Relaxed structures: Zn0.25Cd0.75Se/Zn0.125Cd0.5Mg0.375S0.9375Se0.0625 on InP(001)

Each layer is strained to the substrate's lattice, and an alloy is one quasirandom cell.

Bulk Zn0.125Cd0.5Mg0.375S0.9375Se0.0625, strained in its (001) plane (8 Cd, 6 Mg, 15 S, 1 Se and 2 Zn atoms), relaxed in r2SCAN+rVV10:
32
Lattice="8.3226 0 0 0 8.3226 0 0 0 10.9969" pbc="T T T"
Zn 0.095 0.021 0.596
Mg 4.084 0.004 0.597
Cd 0.038 4.146 0.645
Mg 4.152 4.156 0.638
Se 6.311 0 1.872
S 2.024 0.062 1.948
S 6.189 4.165 1.991
S 2.161 4.099 2.071
Mg 2.081 2.042 3.412
Cd 2.097 6.28 3.395
Cd 6.205 2.091 3.46
Cd 6.219 6.235 3.461
S 0.056 2.09 4.771
S 0.014 6.232 4.845
S 4.077 1.963 4.864
S 4.144 6.36 4.931
Cd 0.003 0.024 6.238
Zn 4.139 0.023 6.213
Cd 4.139 4.143 6.23
Cd 0.015 4.137 6.257
S 6.109 0.067 7.518
S 2.201 0.004 7.565
S 6.238 4.096 7.674
S 2.078 4.152 7.722
Mg 2.127 2.034 8.944
Mg 2.086 6.281 8.917
Mg 6.237 2.027 8.991
Cd 6.216 6.294 8.97
S 0.036 1.962 10.253
S 4.162 2.085 10.304
S 4.07 6.235 10.345
S 0.07 6.361 10.314

A superlattice of the two layers (29 Cd, 9 Mg, 22 S, 26 Se and 10 Zn atoms), relaxed in r2SCAN:
96
Lattice="8.3226 0 0 0 8.3226 0 0 0 34.9651" pbc="T T T"
Zn 0.075 0.009 0.807
Cd 4.094 0.001 0.807
Cd 4.061 4.144 0.759
Cd 0.083 4.153 0.799
Se 6.221 4.168 2.242
Se 6.35 8.315 2.164
Se 1.979 8.315 2.405
Se 2.085 4.164 2.507
Zn 2.057 2.054 3.798
Cd 6.244 2.056 3.785
Zn 2.055 6.265 3.824
Cd 6.244 6.266 3.819
Se 4.045 2.067 5.239
Se 0.098 2.077 5.262
Se 0.106 6.239 5.305
Se 4.036 6.247 5.282
Cd 0.054 0.018 6.892
Cd 4.097 0.016 6.887
Cd 0.047 4.137 6.896
Cd 4.086 4.135 6.89
Se 6.236 4.16 8.437
Se 6.238 8.321 8.415
Se 2.076 0.104 8.574
Se 2.059 4.037 8.597
Cd 2.063 6.242 10.039
Cd 6.28 6.255 10.046
Zn 2.058 2.054 10.054
Cd 6.267 2.066 10.053
Se 4.043 2.088 11.487
Se 0.121 1.97 11.581
Se 4.163 6.224 11.6
Se 0.021 6.351 11.694
Zn 0.079 0.028 13.12
Cd 4.093 0.028 13.132
Cd 0.055 4.128 13.113
Cd 4.077 4.122 13.168
Se 6.36 0.031 14.483
Se 6.246 4.152 14.64
Se 1.976 0.008 14.724
Se 2.044 4.159 14.849
Zn 2.053 2.054 16.147
Zn 2.054 6.273 16.144
Cd 6.274 6.307 16.143
Cd 6.265 2.035 16.18
Se 4.039 2.082 17.59
Se 4.047 6.247 17.58
Se 0.123 2.002 17.659
Se 0.124 6.342 17.659
Mg 4.046 0.002 19.044
Zn 0.143 0.016 19.09
Mg 4.117 4.165 19.084
Cd 0.055 4.171 19.171
Se 6.302 0.002 20.301
S 6.158 4.168 20.448
S 2.046 0.058 20.467
S 2.185 4.111 20.587
Mg 2.094 2.052 21.913
Cd 6.207 2.083 21.921
Cd 6.214 6.247 21.921
Cd 2.106 6.282 21.925
S 0.055 2.088 23.253
S 8.32 6.239 23.335
S 4.09 1.961 23.353
S 4.163 6.363 23.432
Cd 0.01 0.028 24.748
Zn 4.144 0.026 24.714
Cd 4.146 4.14 24.723
Cd 0.014 4.137 24.75
S 6.107 0.072 26.025
S 2.212 0.006 26.08
S 6.238 4.102 26.172
S 2.084 4.159 26.217
Mg 2.12 6.277 27.44
Mg 2.124 2.049 27.453
Mg 6.205 2.039 27.485
Cd 6.202 6.297 27.482
S 0.015 1.955 28.717
S 4.154 2.098 28.83
S 0.076 6.365 28.792
S 4.081 6.224 28.899
Zn 0.084 0.024 30.072
Mg 4.089 0.019 30.123
Cd 0.014 4.138 30.093
Mg 4.152 4.141 30.212
Se 6.325 0.003 31.391
S 2.008 0.08 31.425
S 6.23 4.155 31.531
S 2.098 4.087 31.562
Mg 2.033 2.039 32.908
Cd 2.035 6.288 32.852
Cd 6.292 2.078 33.016
Cd 6.303 6.24 32.998
S 4.065 2.058 34.268
S 4.122 6.249 34.304
S 0.105 1.96 34.426
S 0.064 6.363 34.46
